Relaxed structures: P4/nmm Ba2OTe(001) on I4/mmm Sr4As2O(001)

1 cell of Ba2OTe(001) on 1 of Sr4As2O(001), with [010] along [010]; the film is strained by −4.0% and −4.0% in the plane and +1.8% along its normal. The learned potential PET-MAD placed the film on the substrate, for up to three pairs of terminations. DFT then relaxed up to 6 Å on each side of the interface, with the rest of the substrate held and the rest of the film rigid, and the same atoms of each slab alone.

The interface (6 As, 8 Ba, 7 O, 12 Sr and 4 Te atoms), relaxed in r2SCAN+rVV10:
37
Lattice="4.8388 0 0 0 4.8388 0 0 0 56" pbc="T T F"
Sr 0.001 0.007 7.164
As 2.416 2.415 7.697
O 0 4.838 9.768
Sr 2.418 0 9.894
Sr 4.836 2.42 9.897
As 2.419 2.419 12.153
Sr 0 0 12.763
Sr 2.419 2.419 15.265
As 0 0 15.875
Sr 2.419 0 18.089
Sr 0 2.419 18.089
O 2.419 2.419 18.089
As 0 0 20.304
Sr 2.419 2.419 20.914
Sr 0 0 23.416
As 2.419 2.419 24.026
Sr 2.421 0 26.248
Sr 0.001 2.42 26.249
O 0.001 0 26.307
As 2.421 2.42 28.461
Sr 0.003 0 29.002
Ba 2.424 2.422 31.909
Te 0.004 0.003 32.357
O 2.424 2.423 34.395
Ba 0.003 2.423 35.348
Ba 2.42 0.004 35.354
O 4.838 0.004 36.311
Te 2.419 2.424 38.38
Ba 0 0.004 38.768
Ba 2.418 2.424 42.093
Te 4.837 0.005 42.482
O 2.418 2.425 44.551
Ba 2.419 0.005 45.494
Ba 4.834 2.426 45.502
O 0.006 0.009 46.469
Te 2.428 2.428 48.493
Ba 0.01 0.008 48.869

The strained slab of P4/nmm Ba2OTe(001) alone (8 Ba, 4 O and 4 Te atoms), relaxed in r2SCAN+rVV10:
16
Lattice="4.8388 0 0 0 4.8388 0 0 0 30.24" pbc="T T F"
Ba 2.418 2.425 6.681
Te 4.836 0.006 7.054
O 2.418 2.427 9.083
Ba 2.417 0.008 10.053
Ba 4.837 2.427 10.054
O 4.837 0.006 11
Te 2.418 2.426 13.07
Ba 4.837 0.006 13.458
Ba 2.416 2.426 16.782
Te 4.836 0.007 17.172
O 2.417 2.427 19.241
Ba 2.418 0.007 20.184
Ba 4.833 2.428 20.191
O 0.005 0.011 21.158
Te 2.426 2.43 23.183
Ba 0.008 0.01 23.559
